Relaxed point defects in Sr3GaN3 (P63/m)

Each is one defect in a periodic cell, named by the atoms that it adds and removes. Nearby atoms may have rearranged, and its site needn't be the most stable one. Unless it was free, the lattice is the bulk crystal's, which may come from another functional.

One N vacancy (Ga12N35Sr36, charge +3), loosely relaxed in r2SCAN:
83
Lattice="0 0 10.8157 11.3541 6.5553 0 0 13.1106 0" pbc="T T T"
Sr 1.699 1.628 1.349
Ga 0.248 4.134 1.349
Sr 4.61 4.198 1.347
Sr 8.869 7.029 1.342
Sr 1.615 7.132 1.345
Sr 5.433 8.425 1.347
Sr 0.836 10.744 1.344
N 5.728 11.102 1.344
N 2.713 12.453 1.348
Sr 9.183 15.193 1.349
N 6.781 15.79 1.346
Ga 7.537 4.426 1.35
N 1.964 4.623 1.355
N 6.445 5.964 1.353
N 3.027 9.192 1.358
N 10.502 9.277 1.352
Sr 8.244 10.731 1.355
Ga 3.829 10.919 1.35
Sr 5.173 13.591 1.356
N 9.444 17.69 1.354
N 1.04 7.124 3.938
N 1.862 2.003 4.002
Ga 3.773 2.18 4.031
N 4.567 3.919 4.038
N 8.674 7.209 4.03
Ga 7.571 8.766 4.032
N 0.795 10.435 4.035
N 8.394 10.515 4.004
N 9.433 15.082 4.004
Ga 11.332 15.274 3.993
Sr 2.161 4.664 4.109
Sr 6.203 6.098 4.08
N 5.675 8.602 4.054
Sr 2.984 8.895 4.09
Sr 10.551 8.903 4.101
Sr 5.934 11.264 4.065
Sr 2.449 12.61 4.09
N 4.871 13.735 4.052
Sr 6.751 15.465 4.059
Sr 9.722 17.819 4.074
Sr 9.975 12.627 4.257
Sr 1.347 7.05 6.75
Sr 8.899 7.039 6.75
Sr 1.633 1.856 6.756
Sr 4.586 4.209 6.755
Ga 7.557 4.387 6.758
N 1.881 4.561 6.762
N 6.465 5.944 6.762
Sr 5.41 8.416 6.755
N 2.969 9.173 6.766
N 10.539 9.205 6.758
Sr 8.33 10.734 6.762
Sr 0.797 10.751 6.752
Ga 3.781 10.915 6.758
Ga 11.348 10.92 6.76
N 5.682 11.085 6.753
N 2.677 12.474 6.755
N 10.24 12.501 6.76
Sr 5.134 13.583 6.765
Sr 9.177 15.054 6.759
N 6.76 15.762 6.754
N 9.465 17.662 6.762
Sr 9.968 12.629 9.26
Sr 2.164 4.665 9.416
Sr 6.204 6.099 9.448
Sr 2.984 8.895 9.443
Sr 10.551 8.903 9.415
Sr 5.932 11.264 9.436
Sr 2.451 12.608 9.425
Sr 6.751 15.464 9.441
N 1.861 2.004 9.512
Ga 3.773 2.181 9.485
N 4.568 3.919 9.469
N 8.674 7.209 9.477
N 5.675 8.602 9.458
Ga 7.571 8.766 9.481
N 0.795 10.435 9.466
N 8.393 10.515 9.517
N 4.871 13.736 9.477
N 9.432 15.084 9.513
Ga 11.332 15.275 9.518
Sr 9.723 17.819 9.455
N 1.038 7.123 9.57

One Sr vacancy (Ga12N36Sr35, charge -2), loosely relaxed in r2SCAN:
83
Lattice="0 0 10.8157 11.3541 6.5553 0 0 13.1106 0" pbc="T T T"
Ga 0.077 4.305 1.348
Ga 7.54 4.358 1.347
N 1.93 4.704 1.343
N 6.451 5.919 1.345
Sr 8.95 7.026 1.341
N 3.027 9.084 1.338
Ga 3.83 10.819 1.346
Sr 8.411 10.806 1.34
N 5.721 11.059 1.349
N 2.718 12.316 1.348
N 10.273 12.497 1.349
Sr 4.986 13.577 1.347
Sr 9.173 14.973 1.342
N 6.747 15.729 1.347
Sr 4.496 4.153 1.35
Sr 1.291 7.052 1.356
Sr 5.457 8.382 1.353
N 10.435 9.25 1.352
Sr 0.825 10.723 1.351
N 9.451 17.634 1.351
Sr 10.663 8.871 3.923
Sr 2.376 12.734 3.921
Sr 2.156 4.674 4.022
Sr 6.235 6.081 4.048
N 8.703 7.177 4.036
Sr 2.978 8.905 4.032
N 0.786 10.486 4.045
Sr 5.944 11.236 4.043
Sr 10.019 12.623 4.043
N 4.87 13.743 4.034
N 9.437 15.124 4.05
Sr 6.742 15.451 4.033
Ga 3.771 2.209 4.079
N 4.609 3.938 4.055
N 1.091 7.202 4.089
N 5.698 8.561 4.071
Ga 7.613 8.75 4.056
N 8.378 10.492 4.061
Ga 11.341 15.303 4.064
Sr 9.713 17.789 4.05
N 1.906 2.078 4.239
Sr 1.594 1.86 6.748
N 1.894 4.6 6.749
Sr 8.95 7.059 6.747
N 2.988 9.185 6.745
Sr 8.396 10.766 6.749
Sr 4.564 4.221 6.759
Ga 7.562 4.382 6.755
N 6.469 5.946 6.754
Sr 1.33 7.038 6.764
Sr 5.422 8.443 6.763
N 10.531 9.213 6.76
Sr 0.814 10.773 6.759
Ga 3.774 10.929 6.754
Ga 11.352 10.937 6.756
N 5.678 11.111 6.757
N 2.666 12.474 6.755
N 10.238 12.505 6.758
Sr 5.071 13.589 6.756
Sr 9.173 14.98 6.75
N 6.754 15.757 6.756
N 9.468 17.66 6.759
N 1.907 2.074 9.257
Ga 3.771 2.211 9.428
N 1.089 7.198 9.436
N 8.376 10.492 9.435
Ga 11.34 15.301 9.449
N 4.611 3.939 9.457
Sr 2.159 4.67 9.475
Sr 6.232 6.085 9.46
N 8.704 7.177 9.464
N 5.698 8.565 9.451
Ga 7.613 8.75 9.451
Sr 2.977 8.903 9.451
N 0.785 10.484 9.47
Sr 5.942 11.239 9.472
Sr 10.015 12.621 9.476
N 4.87 13.746 9.479
N 9.436 15.121 9.452
Sr 6.743 15.451 9.474
Sr 9.711 17.785 9.47
Sr 10.663 8.877 9.596
Sr 2.378 12.73 9.589

One Ga vacancy (Ga11N36Sr36, charge -3), relaxed in r2SCAN:
83
Lattice="0 0 10.8157 11.3541 6.5553 0 0 13.1106 0" pbc="T T T"
N 2.25 4.643 1.349
N 6.476 5.941 1.349
Sr 8.893 6.988 1.349
N 2.695 12.484 1.35
N 9.992 12.742 1.349
Sr 5.132 13.587 1.35
Sr 9.17 15.023 1.35
Sr 1.517 2.221 1.35
Sr 4.638 4.214 1.353
Ga 7.568 4.37 1.351
Sr 1.106 6.763 1.351
Sr 5.412 8.431 1.351
N 10.465 8.83 1.354
N 2.98 9.201 1.351
Sr 8.738 10.687 1.352
Sr 0.807 10.765 1.351
Ga 3.785 10.926 1.35
N 5.679 11.091 1.35
N 6.753 15.749 1.352
N 9.476 17.641 1.351
Sr 2.194 4.723 3.961
Sr 10.563 8.847 3.958
Sr 2.949 8.87 3.989
Sr 5.987 11.231 3.989
Sr 2.424 12.678 3.992
Sr 9.953 12.651 3.959
N 1.9 2.046 4.079
Ga 3.798 2.201 4.065
N 4.642 3.908 4.114
Sr 6.206 6.081 4.053
N 8.63 7.135 4.114
N 1.063 7.179 4.081
N 5.662 8.571 4.058
Ga 7.577 8.721 4.065
N 8.392 10.442 4.078
N 0.804 10.48 4.057
N 4.887 13.73 4.058
N 9.434 15.179 4.114
Ga 11.334 15.3 4.066
Sr 6.77 15.447 4.052
Sr 9.731 17.807 4.053
Sr 1.624 1.903 6.758
Sr 4.578 4.214 6.759
Ga 0 4.371 6.758
Ga 7.569 4.372 6.758
N 1.903 4.558 6.755
N 6.455 5.929 6.757
Sr 1.323 7.013 6.758
Sr 8.928 7.04 6.758
Sr 5.403 8.441 6.759
N 2.982 9.191 6.758
N 10.565 9.183 6.762
Sr 0.822 10.767 6.758
Sr 8.405 10.752 6.759
Ga 3.785 10.927 6.758
N 5.69 11.098 6.758
N 2.684 12.492 6.758
N 10.241 12.482 6.758
Sr 5.128 13.571 6.758
Sr 9.199 14.97 6.759
N 6.779 15.739 6.759
N 9.474 17.668 6.758
N 1.9 2.046 9.437
N 4.641 3.908 9.402
N 8.63 7.136 9.403
N 1.062 7.179 9.438
N 8.392 10.442 9.438
N 9.433 15.18 9.403
Ga 3.798 2.201 9.451
Sr 6.205 6.081 9.464
N 5.662 8.571 9.459
Ga 7.577 8.721 9.451
Sr 2.948 8.87 9.525
N 0.804 10.48 9.459
Sr 5.988 11.232 9.527
Sr 2.423 12.678 9.527
N 4.887 13.73 9.459
Ga 11.333 15.3 9.451
Sr 6.769 15.447 9.463
Sr 9.731 17.806 9.464
Sr 2.195 4.724 9.557
Sr 10.563 8.847 9.557
Sr 9.952 12.651 9.557

One interstitial Sr atom (Ga12N36Sr37, charge +2), relaxed in r2SCAN:
85
Lattice="0 0 10.8157 11.3541 6.5553 0 0 13.1106 0" pbc="T T T"
Sr 11.327 6.553 0.013
Ga 0.012 4.303 1.326
Ga 7.622 4.413 1.327
N 10.689 9.041 1.274
Sr 8.352 10.768 1.335
Ga 3.726 10.948 1.327
N 5.622 11.133 1.323
N 2.494 12.444 1.274
N 10.257 12.408 1.321
Sr 5.15 13.6 1.336
Sr 9.208 14.959 1.334
N 6.839 15.788 1.321
N 9.532 17.854 1.272
Sr 4.63 4.225 1.372
N 1.916 4.554 1.355
N 6.45 5.935 1.359
Sr 1.347 6.986 1.37
Sr 5.378 8.447 1.371
N 2.991 9.173 1.357
Sr 1.841 2.033 1.463
Sr 8.662 7.137 1.472
Sr 0.846 10.501 1.468
Sr 10.56 8.875 4.042
N 8.373 10.468 3.992
Sr 5.928 11.243 4.029
Sr 2.413 12.642 4.046
Sr 10.01 12.618 4.028
N 4.884 13.735 3.994
N 9.457 15.125 3.992
Sr 6.778 15.467 4.027
Sr 9.744 17.813 4.045
N 1.899 2.036 4.097
N 4.602 3.925 4.061
Sr 2.174 4.706 4.103
Sr 6.193 6.081 4.105
N 1.101 7.164 4.061
N 8.643 7.179 4.101
N 5.655 8.575 4.063
Ga 0.002 8.722 4.084
Ga 7.555 8.747 4.088
Sr 2.994 8.877 4.103
N 0.816 10.45 4.095
Ga 3.802 15.304 4.084
Ga 0.001 4.388 6.721
N 10.542 9.215 6.708
Sr 8.364 10.788 6.705
Ga 3.801 10.918 6.725
N 5.701 11.09 6.746
N 2.712 12.487 6.71
N 10.255 12.502 6.744
Sr 5.161 13.583 6.706
Sr 9.183 14.958 6.704
N 6.756 15.74 6.745
Ga 7.555 17.471 6.722
N 9.458 17.629 6.708
Sr 1.613 1.853 6.76
Sr 4.579 4.199 6.779
N 1.9 4.541 6.812
N 6.474 5.93 6.813
Sr 1.347 7.046 6.778
Sr 8.943 7.024 6.762
Sr 5.43 8.423 6.78
N 2.984 9.196 6.815
Sr 0.798 10.789 6.762
Sr 10.519 9.161 9.333
Sr 2.671 12.541 9.344
Sr 9.517 17.627 9.336
N 8.369 10.492 9.45
Sr 5.976 11.217 9.436
Sr 10.011 12.674 9.436
Sr 6.729 15.436 9.433
N 1.828 1.834 9.531
N 4.527 3.879 9.484
Sr 2.153 4.703 9.472
Sr 6.207 6.064 9.472
N 8.866 7.221 9.537
N 1.101 7.254 9.485
N 5.738 8.531 9.485
Ga 7.634 8.718 9.48
Sr 3.003 8.898 9.47
N 0.668 10.619 9.531
N 4.903 13.728 9.451
N 9.441 15.108 9.453
Ga 3.739 15.255 9.478
Ga 11.346 15.358 9.481

One interstitial Ga atom (Ga13N36Sr36, charge +3), loosely relaxed in r2SCAN:
85
Lattice="0 0 10.8157 11.3541 6.5553 0 0 13.1106 0" pbc="T T T"
Ga 10.25 6.514 0.057
N 9.571 18.178 1.164
Sr 1.605 1.805 1.345
N 1.877 4.472 1.335
Ga 7.628 4.558 1.278
N 10.466 9.113 1.338
N 2.98 9.201 1.314
Sr 0.856 10.758 1.332
Ga 3.796 10.929 1.323
Sr 8.32 10.853 1.35
Ga 11.351 10.871 1.33
N 5.694 11.089 1.332
N 10.268 12.435 1.336
N 2.712 12.488 1.322
Sr 5.133 13.566 1.332
Sr 9.259 14.898 1.312
N 6.979 15.905 1.283
Sr 4.614 4.183 1.384
N 6.411 5.991 1.408
Sr 1.39 6.995 1.37
Sr 5.33 8.434 1.383
Sr 8.411 7.448 1.777
N 9.476 15.154 3.93
N 1.897 2.002 4.046
N 4.609 3.909 4.045
N 1.113 7.179 4.036
Ga 0.025 8.75 4.003
N 0.82 10.485 4.021
N 8.381 10.468 4.03
Sr 10.037 12.627 4.042
N 4.917 13.735 3.997
Ga 3.802 15.285 4.033
Sr 6.796 15.474 4.021
Sr 9.757 17.846 4.039
Sr 2.171 4.659 4.054
N 5.653 8.577 4.08
Sr 2.991 8.911 4.07
Sr 10.57 8.878 4.121
Sr 5.937 11.265 4.055
Sr 2.455 12.629 4.052
Sr 6.144 6.072 4.167
N 8.621 7.198 4.238
Ga 7.531 8.782 4.237
Sr 9.21 14.91 6.648
Sr 1.661 1.856 6.732
Ga 0.029 4.371 6.732
Sr 1.387 7.025 6.737
Sr 0.839 10.75 6.706
Sr 8.388 10.781 6.741
N 2.709 12.481 6.747
N 10.283 12.486 6.733
Sr 5.15 13.577 6.73
N 6.788 15.713 6.736
Ga 7.575 17.445 6.714
N 9.484 17.598 6.663
Sr 4.596 4.178 6.781
N 1.929 4.528 6.761
N 6.508 5.911 6.846
Sr 8.971 6.997 6.798
Sr 5.435 8.421 6.808
N 3.007 9.186 6.794
N 10.569 9.193 6.758
Ga 3.81 10.924 6.774
N 5.714 11.083 6.781
Sr 9.632 17.463 9.195
N 1.913 2.04 9.448
Sr 3.012 8.871 9.449
Sr 10.669 9.071 9.386
N 0.759 10.422 9.425
Sr 5.964 11.235 9.441
Sr 2.399 12.631 9.44
Sr 10.053 12.579 9.416
N 9.488 15.01 9.447
Sr 6.784 15.394 9.421
N 4.637 3.892 9.487
Sr 2.227 4.699 9.456
Sr 6.222 6.008 9.479
N 1.161 7.137 9.481
N 5.81 8.491 9.511
Ga 0.041 8.65 9.462
Ga 7.675 8.734 9.54
N 8.432 10.446 9.459
N 4.9 13.718 9.476
Ga 3.812 15.277 9.477
N 8.889 7.131 9.655

One interstitial Ga atom (Ga13N36Sr36, charge +1), loosely relaxed in r2SCAN:
85
Lattice="0 0 10.8157 11.3541 6.5553 0 0 13.1106 0" pbc="T T T"
N 9.524 18.057 1.161
Sr 1.555 1.816 1.332
N 1.89 4.519 1.349
Ga 7.615 4.512 1.286
Sr 1.379 7.014 1.344
N 2.994 9.195 1.32
Sr 0.868 10.763 1.311
Ga 3.818 10.922 1.341
N 5.717 11.088 1.342
N 10.264 12.524 1.349
Sr 5.134 13.569 1.335
Sr 9.269 14.978 1.305
N 6.912 15.859 1.3
Sr 4.608 4.191 1.363
N 6.407 5.979 1.425
Sr 5.356 8.432 1.362
N 10.466 9.237 1.419
Sr 8.366 10.847 1.373
Ga 11.347 10.937 1.373
N 2.736 12.474 1.363
Sr 8.53 7.349 1.664
N 1.894 2.002 4.044
Sr 2.167 4.665 4.043
N 1.113 7.193 4.042
Ga 0.018 8.757 4.009
N 0.813 10.492 4.01
Sr 10.038 12.639 4.039
N 4.915 13.743 4.029
N 9.469 15.154 3.957
Ga 3.796 15.29 4.045
Sr 6.781 15.481 4.017
Sr 9.743 17.83 4.022
N 4.602 3.914 4.051
Sr 6.171 6.079 4.131
N 5.655 8.576 4.078
Sr 2.992 8.918 4.066
Sr 10.56 8.915 4.105
N 8.366 10.488 4.084
Sr 5.933 11.26 4.055
Sr 2.461 12.634 4.051
N 8.643 7.204 4.197
Ga 7.542 8.776 4.191
Ga 0.026 4.369 6.74
N 1.925 4.539 6.737
Sr 1.372 7.02 6.735
Sr 0.84 10.736 6.712
N 10.274 12.481 6.733
Sr 9.204 14.909 6.661
N 6.786 15.722 6.734
Ga 7.575 17.454 6.704
N 9.483 17.612 6.659
Sr 1.659 1.87 6.752
Sr 4.596 4.182 6.781
N 6.503 5.917 6.822
Sr 8.957 7.011 6.803
Sr 5.442 8.433 6.797
N 3.012 9.18 6.769
N 10.571 9.192 6.776
Sr 8.389 10.766 6.767
Ga 3.803 10.922 6.773
N 5.705 11.094 6.777
N 2.694 12.475 6.76
Sr 5.128 13.58 6.759
Sr 9.626 17.443 9.199
N 1.936 2.065 9.425
Ga 0.032 8.618 9.43
Sr 10.643 9.015 9.448
N 0.749 10.371 9.383
Sr 10.053 12.558 9.446
N 9.467 14.986 9.416
Sr 6.766 15.4 9.446
N 4.658 3.908 9.474
Sr 2.223 4.68 9.466
Sr 6.254 6.025 9.495
N 1.159 7.105 9.46
N 5.772 8.498 9.492
Ga 7.66 8.711 9.535
Sr 2.984 8.886 9.45
N 8.416 10.444 9.475
Sr 5.964 11.218 9.454
Sr 2.339 12.661 9.478
N 4.904 13.715 9.472
Ga 3.822 15.291 9.464
N 8.852 7.141 9.652
Ga 10.473 6.401 10.813

Sr in place of one Ga atom (Ga11N36Sr37, charge -1), loosely relaxed in r2SCAN:
84
Lattice="0 0 10.8157 11.3541 6.5553 0 0 13.1106 0" pbc="T T T"
Sr 0 4.365 0.624
Ga 7.571 4.371 1.349
N 6.466 5.932 1.348
N 6.77 15.743 1.346
Sr 1.681 1.82 1.416
Sr 4.619 4.208 1.361
N 2.205 4.793 1.415
Sr 8.907 7.007 1.352
Sr 1.371 7.099 1.417
Sr 5.377 8.388 1.365
N 10.618 8.803 1.429
N 2.965 9.207 1.365
Sr 8.307 10.746 1.42
Sr 0.794 10.814 1.362
Ga 3.786 10.926 1.362
N 5.684 11.071 1.36
N 2.711 12.497 1.364
N 9.888 12.626 1.412
Sr 5.188 13.574 1.367
Sr 9.185 15.005 1.358
N 9.476 17.654 1.352
Sr 2.198 4.709 3.982
Sr 6.194 6.069 4.045
Sr 10.551 8.853 3.989
Sr 9.963 12.659 3.981
Sr 6.786 15.439 4.039
N 1.924 2.011 4.094
N 4.642 3.889 4.097
N 8.616 7.145 4.093
N 1.082 7.212 4.096
N 5.634 8.564 4.075
Ga 7.545 8.714 4.082
Sr 2.968 8.912 4.077
N 8.35 10.441 4.095
N 0.814 10.506 4.07
Sr 5.938 11.224 4.075
Sr 2.452 12.639 4.079
N 4.907 13.706 4.076
N 9.45 15.187 4.096
Ga 3.822 15.286 4.083
Ga 11.345 15.329 4.082
Sr 9.73 17.822 4.05
Sr 1.653 1.911 6.745
Sr 4.612 4.192 6.724
Sr 1.303 7.032 6.747
Sr 8.894 7.02 6.715
Sr 8.399 10.723 6.748
Sr 9.202 15.007 6.722
Ga 0.001 4.371 6.798
Ga 7.57 4.371 6.758
N 1.907 4.573 6.778
N 6.454 5.923 6.752
Sr 5.401 8.413 6.772
N 2.975 9.194 6.794
N 10.578 9.174 6.787
Sr 0.803 10.783 6.768
Ga 3.786 10.926 6.798
N 5.692 11.087 6.791
N 2.694 12.496 6.792
N 10.228 12.476 6.778
Sr 5.154 13.581 6.774
N 6.785 15.738 6.751
N 9.473 17.67 6.757
N 4.665 3.901 9.401
Sr 2.341 4.784 9.4
N 8.615 7.12 9.396
Sr 10.542 8.692 9.403
Sr 9.828 12.746 9.401
N 9.43 15.201 9.401
N 1.893 2.088 9.51
Ga 3.805 2.2 9.474
Sr 6.214 6.071 9.465
N 1.033 7.152 9.512
N 5.663 8.576 9.475
Ga 7.573 8.715 9.473
Sr 2.95 8.887 9.489
N 8.431 10.425 9.511
N 0.811 10.475 9.469
Sr 5.971 11.222 9.488
Sr 2.439 12.668 9.491
N 4.881 13.725 9.476
Ga 11.334 15.305 9.472
Sr 6.775 15.456 9.458
Sr 9.721 17.805 9.469

Ga in place of one Sr atom (Ga13N36Sr35, charge +1), loosely relaxed in r2SCAN:
84
Lattice="0 0 10.8157 11.3541 6.5553 0 0 13.1106 0" pbc="T T T"
Ga 1.467 2.531 1.306
N 1.822 4.596 1.319
Sr 1.377 7.089 1.344
N 10.774 9.26 1.342
Sr 8.316 10.755 1.35
Ga 11.261 11.099 1.345
N 9.461 17.614 1.35
Sr 4.596 4.201 1.352
N 6.483 5.908 1.351
Sr 8.94 6.953 1.353
Sr 5.475 8.333 1.356
N 3.049 9.027 1.353
Sr 0.823 10.671 1.362
Ga 3.864 10.752 1.357
N 5.755 11.019 1.354
N 2.754 12.244 1.359
N 10.148 12.575 1.35
Sr 5.041 13.526 1.357
Sr 9.171 14.975 1.356
N 6.73 15.727 1.35
Ga 7.558 17.449 1.351
N 1.929 2.099 3.257
Ga 3.781 2.222 3.82
Sr 2.355 12.714 3.836
N 4.557 3.94 4.041
Sr 2.151 4.727 4.02
N 8.724 7.174 4.022
Sr 10.604 8.879 3.984
N 0.805 10.46 4.036
N 8.419 10.455 4.041
N 4.81 13.756 4.037
Sr 6.248 6.068 4.07
N 1.106 7.161 4.059
N 5.709 8.557 4.086
Ga 0.003 8.728 4.063
Ga 7.609 8.725 4.055
Sr 2.995 8.908 4.063
Sr 5.942 11.217 4.063
Sr 9.99 12.637 4.077
N 9.451 15.11 4.081
Sr 6.755 15.443 4.061
Sr 9.723 17.763 4.052
Sr 4.609 4.189 6.746
Sr 1.358 7.004 6.749
Sr 5.088 13.609 6.749
Ga 0.03 4.301 6.753
N 1.938 4.437 6.761
N 6.477 5.931 6.756
Sr 8.937 7.021 6.76
Sr 5.407 8.452 6.763
N 10.645 9.093 6.777
N 2.972 9.229 6.756
Sr 8.385 10.717 6.756
Sr 0.805 10.794 6.764
Ga 3.755 10.976 6.758
N 5.667 11.137 6.757
N 10.286 12.412 6.755
N 2.645 12.556 6.768
Sr 9.206 14.988 6.763
N 6.768 15.742 6.758
Ga 7.574 17.479 6.759
N 9.474 17.647 6.759
Sr 1.68 1.831 6.94
Sr 6.236 6.071 9.445
N 1.1 7.17 9.443
N 5.685 8.559 9.439
Sr 2.991 8.907 9.446
Sr 9.99 12.643 9.438
N 9.448 15.115 9.447
N 4.56 3.935 9.473
Sr 2.163 4.763 9.492
N 8.695 7.177 9.5
Ga -0.001 8.735 9.454
Ga 7.581 8.73 9.464
N 0.803 10.465 9.492
N 8.396 10.461 9.47
Sr 5.934 11.224 9.455
N 4.8 13.75 9.492
Sr 6.751 15.434 9.453
Sr 9.724 17.77 9.465
Sr 10.546 8.901 9.553
Ga 3.779 2.221 9.667
Sr 2.367 12.672 9.713
N 1.877 2.098 10.098

Ga in place of one Sr atom (Ga13N36Sr35, charge -1), loosely relaxed in r2SCAN:
84
Lattice="0 0 10.8157 11.3541 6.5553 0 0 13.1106 0" pbc="T T T"
Ga 1.578 2.444 0.895
N 10.898 9.157 1.246
N 1.875 4.51 1.266
N 6.484 5.924 1.342
Sr 1.392 7.047 1.342
Sr 8.968 6.986 1.326
Sr 5.457 8.35 1.343
N 3.032 9.049 1.346
Sr 0.813 10.705 1.343
Ga 3.839 10.79 1.345
Sr 8.298 10.802 1.32
Ga 11.312 11.014 1.322
N 5.729 11.052 1.343
N 2.713 12.283 1.343
N 10.204 12.516 1.349
Sr 9.18 14.985 1.342
N 6.748 15.737 1.332
Ga 7.557 17.466 1.334
N 9.466 17.636 1.335
Sr 4.548 4.174 1.364
Sr 4.957 13.601 1.356
Sr 2.353 12.741 3.912
N 4.589 3.942 4.044
Sr 6.239 6.083 4.038
N 1.103 7.174 4.029
N 8.734 7.181 4.008
Ga 7.629 8.743 4.019
Sr 10.684 8.871 3.967
N 0.799 10.471 4.042
N 8.42 10.479 3.986
Sr 5.938 11.248 4.041
N 4.85 13.746 4.029
N 9.447 15.12 4.05
Ga 11.353 15.293 4.039
Sr 6.741 15.442 4.027
Sr 9.723 17.778 4.043
Ga 3.755 2.21 4.068
Sr 2.152 4.659 4.08
N 5.72 8.572 4.061
Sr 2.995 8.91 4.051
Sr 9.999 12.639 4.057
N 1.887 2.084 4.326
Sr 4.589 4.218 6.734
Ga 7.568 4.381 6.748
N 6.472 5.945 6.742
Sr 8.927 7.042 6.731
Sr 1.321 7.072 6.734
Sr 5.411 8.441 6.742
N 2.981 9.203 6.743
Sr 0.808 10.789 6.748
Sr 8.375 10.766 6.724
Sr 5.082 13.602 6.741
Sr 9.185 14.992 6.745
N 9.47 17.662 6.746
Sr 1.628 1.875 6.819
N 1.897 4.594 6.789
N 10.551 9.201 6.759
Ga 3.768 10.949 6.765
Ga 11.351 10.936 6.758
N 5.679 11.12 6.751
N 2.661 12.505 6.818
N 10.236 12.493 6.752
N 6.758 15.759 6.75
N 4.582 3.958 9.447
Sr 2.187 4.813 9.403
N 5.665 8.572 9.435
Sr 10.533 8.913 9.443
Sr 9.994 12.646 9.439
N 9.437 15.126 9.444
Sr 9.709 17.791 9.447
Ga 3.767 2.251 9.545
Sr 6.221 6.081 9.451
N 1.092 7.2 9.455
N 8.672 7.189 9.457
Ga 7.561 8.748 9.459
Sr 2.987 8.92 9.456
N 0.786 10.488 9.465
N 8.368 10.485 9.472
Sr 5.909 11.255 9.459
N 4.798 13.775 9.459
Ga 11.341 15.31 9.456
Sr 6.743 15.441 9.46
Sr 2.339 12.717 9.63
N 1.824 2.155 9.697
